Relaxed structures: amorphous Al66Hf23Zr11 oxide

A learned potential made each cell by melting and quenching, and DFT then relaxed it at 0 K.

A cell of the glass, with its volume free (Al24Hf9O62Zr4), relaxed in r2SCAN+rVV10:
99
Lattice="10.5009 0 0 0 10.5009 0 0 0 10.5009" pbc="T T T"
O 3.859 2.572 0.213
O 4.159 10.158 0.177
Al 8.281 2.17 0.596
Al 2.946 7.002 0.573
Al 5.36 8.967 0.61
Al 5.412 3.189 0.721
O 10.04 5.604 0.716
O 4.732 7.296 0.797
O 9.997 9.868 0.759
O 5.259 4.909 0.94
Al 0.124 3.945 1.067
O 7.407 0.859 1.29
O 2.085 8.255 1.349
Hf 8.15 9.455 1.368
O 1.643 0.527 1.463
Al 8.39 6.198 1.606
O 9.443 2.785 1.78
O 2.93 5.741 1.835
Hf 3.483 1.133 1.919
O 9.135 7.778 2.019
O 5.41 2.103 2.122
O 6.059 9.31 2.236
Al 4.842 6.026 2.327
Zr 0.53 8.741 2.268
O 6.686 6.549 2.561
O 0.67 4.297 2.783
O 8.426 4.896 2.891
O 2.899 2.545 3.138
Hf 6.539 0.848 3.233
Al 1.753 5.639 3.151
O 8.424 10.32 3.212
O 4.128 10.364 3.43
O 5.262 4.689 3.614
O 4.307 7.222 3.601
O 0.963 7.13 3.662
Al 5.066 8.819 3.734
Hf 9.571 3.499 3.811
Al 6.928 5.278 3.768
O 0.345 9.471 4.208
O 7.75 2.288 4.255
Al 9.609 0.204 4.374
Hf 3.912 3.451 4.507
O 2.733 5.306 4.633
O 10.441 1.754 4.662
O 5.203 1.814 4.759
O 6.252 9.814 4.762
Al 3.417 6.921 5.227
Al 0.374 7.921 5.278
O 7.482 4.779 5.375
O 10.183 4.633 5.483
O 4.174 8.563 5.557
O 9.316 7.228 5.704
Hf 4.471 0.067 5.859
O 2.413 3.196 5.893
O 8.751 10.459 5.851
O 2.606 0.481 5.953
Hf 6.736 2.655 6.037
Al 8.807 5.664 6.187
O 1.77 7.034 6.248
Zr 1.184 1.691 6.329
O 5.082 3.705 6.385
Al 7.193 9.829 6.419
Zr 1.461 4.86 6.706
O 4.273 6.321 6.734
O 6.207 0.797 6.842
O 6.568 8.224 6.85
O 0.429 9 6.838
Al 9.644 10.03 7.31
Al 4.882 7.928 7.363
O 7.961 2.949 7.628
O 0.502 3.265 7.563
Al 4.553 4.811 7.633
O 10.385 0.992 7.816
O 4.176 9.55 7.837
O 8.256 5.745 7.93
O 8.171 9.628 8.069
O 3.02 4.25 8.311
O 0.522 5.765 8.251
Al 9.589 2.597 8.43
Hf 1.106 7.76 8.354
Zr 7.625 7.787 8.655
O 5.795 4.76 8.847
O 2.445 1.334 8.876
O 5.578 7.289 8.899
Al 7.494 4.196 8.953
Al 3.231 10.24 9.146
O 9.711 7.614 9.226
O 1.554 9.563 9.325
Al 9.65 5.767 9.428
O 2.662 7.047 9.375
Al 2.644 2.989 9.512
O 9.218 4.016 9.508
O 9.337 1.526 9.874
Hf 0.684 0.724 10.234
Al 5.752 6.058 10.182
O 6.978 3.116 10.39
O 7.58 6.144 10.406
O 6.96 8.866 10.355
O 1.139 2.982 10.47

A cell of the glass, with its volume free (Al24Hf8O60Zr4), relaxed in r2SCAN+rVV10:
96
Lattice="10.1899 0 0 0 10.1899 0 0 0 10.1899" pbc="T T T"
Al 5.423 3.639 0.148
O 1.915 8.458 0.245
Al 2.117 0.05 0.547
Al 6.619 5.978 0.636
O 1.414 1.781 0.716
Al 9.818 2.021 0.713
Al 0.135 8.323 0.7
Al 6.928 8.694 0.811
Hf 10.153 5.161 0.892
Hf 3.795 7.721 0.895
Al 2.532 3.114 1.135
Al 7.114 1.068 1.21
O 3.683 9.976 1.318
O 9.122 3.477 1.425
O 5.803 7.374 1.362
O 8.188 5.724 1.525
O 1.616 4.448 1.631
O 5.761 4.575 1.591
O 8.555 8.468 1.562
O 8.83 0.963 1.698
O 0.76 9.743 1.882
O 0.355 6.953 2.001
O 6.208 9.885 1.971
O 3.723 2.656 2.358
O 6.412 2.092 2.508
Hf 4.674 0.765 2.729
O 3.174 7.315 2.707
Hf 7.289 3.874 2.879
Al 9.528 0.036 3.11
Hf 8.657 7.111 3.131
Hf 1.679 8.415 3.273
O 6.926 5.809 3.606
Al 4.136 3.771 3.666
O 2.926 10.132 3.771
O 9.927 8.617 3.904
O 8.129 0.288 4.304
O 0.214 1.211 4.267
O 8.608 3.337 4.423
O 5.746 3.592 4.357
O 5.292 0.349 4.648
O 3.776 5.28 4.57
O 9.528 5.963 4.642
O 3.392 2.638 4.904
O 7.7 7.757 4.866
Zr 5.644 6.178 5.076
Al 3.787 9.322 5.125
Al 8.698 1.724 5.224
O 1.261 3.795 5.198
Al 9.806 4.344 5.248
O 5.125 8.135 5.169
O 2.23 8.239 5.227
Zr 6.966 9.472 5.649
Zr 1.592 1.575 5.65
Zr 5.096 2.052 5.941
O 7.019 1.634 6.112
Al 8.575 6.65 6.096
Hf 2.867 4.421 6.231
O 7.158 5.487 6.289
O 3.478 0.364 6.428
O 9.816 2.257 6.598
Al 1.347 8.457 6.716
O 4.848 4.056 6.832
O 0.87 10.155 6.906
O 9.58 4.908 6.965
O 10.134 7.384 7.132
O 8.312 0.029 7.288
O 7.678 7.766 7.293
O 2.377 2.761 7.364
O 5.101 6.583 7.447
O 5.749 9.599 7.438
Al 6.358 4.663 7.643
O 2.183 5.758 7.561
O 2.772 8.283 7.719
O 5.011 1.795 8.022
O 7.554 3.313 7.972
Al 9.336 3.333 8.02
Al 9.814 0.36 8.093
Al 0.47 5.789 8.132
Al 3.9 9.654 8.067
Al 6.097 7.917 8.223
Al 3.54 6.803 8.34
Hf 6.966 1.262 8.379
Al 3.381 2.133 8.638
Al 8.852 7.889 8.649
O 2.88 0.532 9.115
O 9.393 1.782 9.136
O 0.198 4.287 9.19
O 4.687 8.445 9.255
O 9.802 9.243 9.325
O 6.148 4.977 9.381
O 9.956 6.729 9.576
O 7.284 7.458 9.616
O 7.168 10.11 9.895
O 3.718 3.204 9.983
O 3.476 6.165 9.953
O 6.488 2.258 10.185

A cell of the glass, with its volume free (Al24Hf8O60Zr4), relaxed in r2SCAN+rVV10:
96
Lattice="10.4455 0 0 0 10.4455 0 0 0 10.4455" pbc="T T T"
O 6.048 8.51 0.001
Al 10.404 3.321 0.232
O 2.251 7.905 0.246
O 1.933 0.539 0.619
O 7.224 6.4 0.555
Al 6.41 9.999 1.001
O 4.514 10.095 0.961
O 4.283 2.06 1.233
O 2.926 4.984 1.239
O 10.142 7.185 1.264
Zr 8.682 5.401 1.443
Al 2.833 6.687 1.464
O 4.406 7.423 1.471
Al 3.263 0.696 1.713
Al 6.148 2.707 1.709
Al 6.161 7.352 1.679
O 10.257 3.651 1.934
O 6.832 1.026 2.059
O 7.457 3.973 2.218
O 6.815 8.908 2.343
Al 3.464 3.932 2.492
O 2.256 2.613 2.791
O 5.161 3.64 2.928
O 1.906 7.146 2.929
O 6.392 6.361 3.185
Hf 10.373 7.744 3.187
O 9.163 6.142 3.33
O 3.19 0.127 3.391
Al 0.584 3.081 3.377
O 9.359 9.389 3.417
Al 6.456 4.601 3.712
Hf 7.511 10.322 3.713
O 3.026 4.796 4.046
Al 2.498 1.546 4.184
O 0.779 1.563 4.478
Al 2.528 6.439 4.491
O 3.893 7.75 4.524
O 6.342 1.417 4.671
O 0.264 4.152 4.704
Al 3.251 9.349 4.671
O 7.808 4.005 4.955
O 0.575 6.874 5.087
Hf 5.896 7.165 5.082
O 6.579 9.157 5.058
O 3.674 2.228 5.207
O 5.468 5.202 5.205
O 1.55 9.366 5.175
O 8.582 0.597 5.339
Hf 9.139 5.558 5.298
O 7.785 6.827 5.719
Al 5.051 1.288 5.926
Hf 3.861 4.186 5.914
Zr 10.412 0.436 6.124
Hf 7.646 2.271 6.111
O 3.917 10.236 6.082
O 2.869 6.048 6.214
Al 1.027 8.076 6.298
Al 0.479 3.639 6.38
O 9.793 2.356 6.61
O 5.567 2.986 6.612
O 10.045 8.907 6.772
O 2.081 3.452 6.947
Al 6.615 9.346 6.851
O 5.561 7.888 7.032
O 6.239 0.582 7.126
O 10.027 5.017 7.107
O 2.298 8.129 7.536
Al 3.01 9.775 7.572
O 1.569 0.397 7.69
O 4.08 4.818 7.979
Al 3.11 6.468 7.978
O 7.62 2.659 8.13
O 7.662 8.657 8.147
O 9.269 0.373 8.163
O 6.911 5.449 8.406
Al 9.372 8.97 8.412
Zr 5.911 3.808 8.533
Al 2.585 3.774 8.652
Al 0.005 5.599 8.706
O 3.901 2.506 8.805
O 1.782 5.476 8.801
Hf 6.334 7.248 8.885
O 10.135 7.297 8.9
O 3.944 9.907 9.03
Al 8.17 1.363 9.183
O 4.299 7.141 9.163
Zr 0.752 0.827 9.54
O 1.305 2.927 9.623
O 6.805 0.502 9.94
Hf 4.822 1.189 9.872
O 10.284 9.473 9.951
O 9.666 4.806 10.093
O 9.484 1.867 10.282
O 6.135 2.988 10.355
Al 0.53 7.934 10.366
Al 4.091 8.516 10.383

A cell of the glass, with its volume free (Al24Hf9O62Zr4), relaxed in r2SCAN+rVV10:
99
Lattice="10.4151 0 0 0 10.4151 0 0 0 10.4151" pbc="T T T"
Al 1.713 2.755 0.014
Al 5.786 9.244 0.094
O 5.935 2.898 0.282
O 4.353 5.838 0.272
O 10.05 10.063 0.339
Al 7.695 3.551 0.411
Zr 2.176 6.141 0.369
Al 3.716 0.433 0.613
O 7.405 9.533 0.721
O 0.789 7.853 0.895
O 2.232 9.944 0.872
O 1.576 4.231 1.015
O 0.645 1.919 1.075
O 9.225 6.248 1.104
Al 7.636 0.782 1.228
Hf 9.173 8.322 1.21
O 7.039 4.966 1.429
O 4.757 9.547 1.472
Al 5.438 5.569 1.621
O 8.974 3.529 1.676
Al 5.184 2.61 1.836
O 2.878 7.048 2.026
Al 0.056 0.594 2.052
O 3.884 1.47 2.081
Al 0.273 3.355 2.157
Al 1.813 8.567 2.316
O 6.453 1.523 2.433
Al 8.647 5.166 2.42
O 4.753 4.169 2.514
O 8.769 0.643 2.553
O 5.488 6.896 2.769
O 0.362 9.501 2.876
O 10.391 4.764 3.215
O 8.707 7.9 3.186
O 3.124 9.123 3.441
O 6.652 9.583 3.398
Zr 4.676 10.376 3.441
O 0.558 1.915 3.493
Al 3.895 7.444 3.523
O 1.249 7.49 3.825
Al 7.453 0.797 3.883
O 7.695 5.407 4.046
O 2.47 3.775 4.058
Al 4.105 4.395 4.129
Zr 6.86 7.754 4.071
Hf 1.333 5.582 4.441
O 3.475 5.993 4.447
Al 2.056 2.135 4.457
O 8.112 2.457 4.477
O 3.608 1.398 4.712
Zr 10.142 8.459 4.745
Al 7.178 3.881 4.875
O 4.932 8.248 4.863
O 5.973 0.801 5.056
O 5.402 3.584 5.08
O 8.365 0.039 5.324
O 10.088 6.361 5.261
Hf 9.756 1.586 5.451
O 0.532 10.313 5.549
O 8.023 7.721 5.811
Al 4.88 1.964 5.913
O 1.205 2.413 6.002
Al 8.613 6.013 6.023
O 7.896 4.395 6.381
O 1.577 5.114 6.451
Al 4.45 8.635 6.547
Al 7.044 0.206 6.667
O 0.898 8.125 6.664
O 3.247 9.844 6.772
Al 1.546 9.778 6.916
O 6.059 9.178 7.054
O 3.765 2.593 7.245
O 6.118 1.619 7.332
O 9.238 1.908 7.281
O 3.759 7.13 7.261
Hf 2.003 3.469 7.53
O 6.385 6.342 7.49
O 8.798 6.268 7.794
Hf 1.742 6.713 7.763
Al 7.316 4.846 7.977
Hf 7.518 8.016 8.054
O 8.212 10.036 8.053
O 5.694 4.214 8.485
O 0.873 10.165 8.538
O 2.905 5.051 8.727
Hf 4.784 6.103 8.703
Hf 5.049 2.258 8.925
O 0.821 2.686 8.914
Hf 9.546 0.911 8.95
O 0.587 5.931 9.287
O 2.341 7.843 9.378
O 8.244 4.538 9.46
O 5.881 7.835 9.459
Al 9.282 6.041 9.642
O 8.733 7.783 9.687
O 5.088 0.322 9.757
O 3.264 2.048 10.03
Al 1.231 9.183 10.056
O 8.197 1.771 10.276

A cell of the glass, with its volume free (Al24Hf8O60Zr4), relaxed in r2SCAN+rVV10:
96
Lattice="10.3668 0 0 0 10.3668 0 0 0 10.3668" pbc="T T T"
O 2.433 1.148 0.088
O 7.067 1.995 0.176
Al 1.971 9.761 0.481
O 5.991 4.391 0.643
O 8.746 7.107 0.612
O 1.051 3.652 0.831
Al 6.614 0.613 1.12
Al 7.592 3.496 1.124
O 8.1 9.945 1.131
O 3.607 3.712 1.192
Al 9.54 0.619 1.339
Al 2.309 2.497 1.291
O 5.916 8.106 1.349
Zr 2.081 5.557 1.359
Al 7.699 8.275 1.423
O 0.699 10.169 1.771
O 3.481 6.759 1.933
Al 5.085 4.046 2.249
O 8.268 4.801 2.167
Al 9.131 6.279 2.247
O 8.977 1.94 2.316
O 3.165 9.866 2.26
O 0.475 6.366 2.519
Al 5.036 7.114 2.564
O 5.883 0.574 2.693
O 6.604 3.188 2.839
O 1.997 1.96 2.969
O 8.24 7.679 2.98
Al 1.778 0.172 3.117
O 5.698 5.598 3.055
Al 4.594 9.945 3.318
O 2.084 4.787 3.366
O 4.285 3.203 3.664
Al 7.188 4.754 3.735
O 4.949 8.286 3.899
Al 8.959 1.411 3.981
Al 2.607 3.308 4.045
O 9.136 10.081 3.986
Al 1.243 6.174 4.168
Al 8.92 8.453 4.432
O 8.516 5.556 4.552
Hf 5.768 2.19 4.662
O 4.431 0.553 4.787
O 0.127 7.607 4.805
O 1.664 10.159 4.795
O 2.659 7.013 4.916
O 7.718 1.939 5.108
O 10.117 2.105 5.153
O 6.215 4.166 5.269
Al 4.254 7.607 5.413
O 0.756 5.312 5.713
O 2.33 3.117 5.759
O 8.09 7.929 5.909
Zr 1.367 1.338 6.128
Hf 1.525 8.355 6.219
Hf 9.308 6.096 6.26
O 5.544 6.767 6.308
O 3.594 8.931 6.345
Al 4.418 0.152 6.536
Al 8.863 2.449 6.476
Al 5.55 5.004 6.633
O 5.445 1.777 6.717
O 8.68 4.126 7.004
O 0.557 10.01 7.027
Zr 2.024 4.856 7.26
O 4.018 4.674 7.389
O 0.027 7.552 7.355
O 3.005 0.833 7.469
O 5.854 9.824 7.474
O 2.417 6.945 7.614
Hf 6.863 8.05 7.581
O 0.085 2.089 7.667
O 8.104 1.372 7.767
O 6.292 4.495 8.213
O 8.225 6.424 8.157
Hf 9.712 0.161 8.521
Hf 6.268 1.226 8.54
Al 7.969 4.723 8.518
O 0.311 5.139 8.492
O 2.178 3.289 8.722
O 8.404 8.992 8.696
Al 3.049 1.785 8.899
O 5.634 7.477 9.045
O 4.661 2.333 9.237
Al 2.655 7.209 9.316
Hf 9.898 7.414 9.287
Zr 0.129 3.314 9.45
Hf 4.682 4.33 9.503
O 0.572 9.275 9.666
O 3.292 5.688 9.865
O 8.618 4.014 9.966
O 3.27 8.72 10.046
O 9.915 1.367 10.141
O 5.703 10.255 10.117
Al 5.062 8.624 10.191
O 1.195 6.909 10.331

A cell of the glass, with its volume free (Al24Hf8O60Zr4), relaxed in r2SCAN+rVV10:
96
Lattice="10.4837 0 0 0 10.4837 0 0 0 10.4837" pbc="T T T"
O 5.813 2.541 0.001
O 8.032 0.213 0.309
O 7.999 5.582 0.313
O 3.542 8.753 0.301
O 1.645 6.286 0.455
Al 7.981 8.964 0.492
O 0.128 1.281 0.713
O 2.839 3.609 0.799
O 0.303 4.108 0.893
Al 9.039 4.198 1.038
Al 6.361 5.924 0.976
Hf 1.838 8.231 1.06
O 5.601 0.089 1.23
Al 5.07 8.899 1.164
Hf 4.776 3.31 1.499
Al 1.852 4.844 1.649
O 5.559 7.286 1.745
O 8.209 7.986 1.868
O 6.141 4.699 2.228
Al 0.266 0.659 2.373
O 1.424 9.732 2.401
O 3.708 1.755 2.586
O 3.556 5.081 2.668
Al 5.061 0.573 2.845
O 4.286 9.346 2.835
O 6.103 2.15 2.892
O 8.781 4.265 2.865
O 2.688 7.491 2.879
O 9.327 0.049 3.094
O 1.231 4.652 3.34
O 0.935 2.002 3.396
Zr 4.624 6.798 3.437
Al 8.174 7.606 3.524
Al 7.206 4.705 3.617
Al 2.677 9.159 3.667
Al 2.625 1.864 3.955
O 7.013 6.395 3.953
Hf 10.28 3.543 4.34
Al 2.77 4.805 4.311
O 9.822 7.845 4.253
O 5.687 0.163 4.48
Al 9.285 9.627 4.539
O 2.631 0.249 4.641
O 7.642 8.912 4.604
Zr 6.883 1.837 4.757
O 8.815 2.301 4.78
O 3.225 3.192 4.997
O 6.503 3.871 5.017
O 4.388 5.494 5.047
O 4.723 8.014 5.163
O 1.916 8.443 5.308
Al 6.079 9.159 5.334
O 2.021 5.845 5.523
O 10.359 10.437 5.695
O 9.959 5.134 5.755
Hf 0.344 7.014 5.83
Al 1.586 10.089 5.9
O 0.442 2.724 6.159
O 7.696 0.649 6.29
Hf 4.934 3.834 6.288
O 5.449 1.893 6.488
Zr 3.425 6.968 6.598
Hf 9.447 1.363 6.936
O 6.287 9.287 7.08
O 9.951 8.121 7.164
Al 6.261 0.59 7.474
O 2.107 10.322 7.477
O 8.543 3.273 7.562
Hf 10.357 4.079 7.575
O 4.175 5.341 7.559
O 1.694 6.868 7.775
O 6.136 3.996 8.065
O 4.181 8.058 8.194
O 9.586 0.074 8.547
O 6.741 6.712 8.541
Al 5.871 8.407 8.559
O 7.272 1.34 8.733
O 10.444 2.284 8.748
Al 10.182 8.937 8.683
O 1.557 4.265 8.804
Al 5.448 5.436 8.759
O 9.898 5.739 8.815
O 5.176 0.065 8.932
Al 7.32 3.07 8.968
Zr 3.127 9.985 9.072
Al 1.227 5.958 9.207
Al 8.402 6.535 9.309
O 8.955 8.146 9.726
O 1.126 8.912 9.781
O 2.716 1.187 9.926
Al 9.263 1.255 9.978
Hf 1.419 2.642 10.179
Al 6.32 0.824 10.275
O 6.345 8.61 10.272
O 8.471 2.963 10.373
O 5.137 5.252 10.43
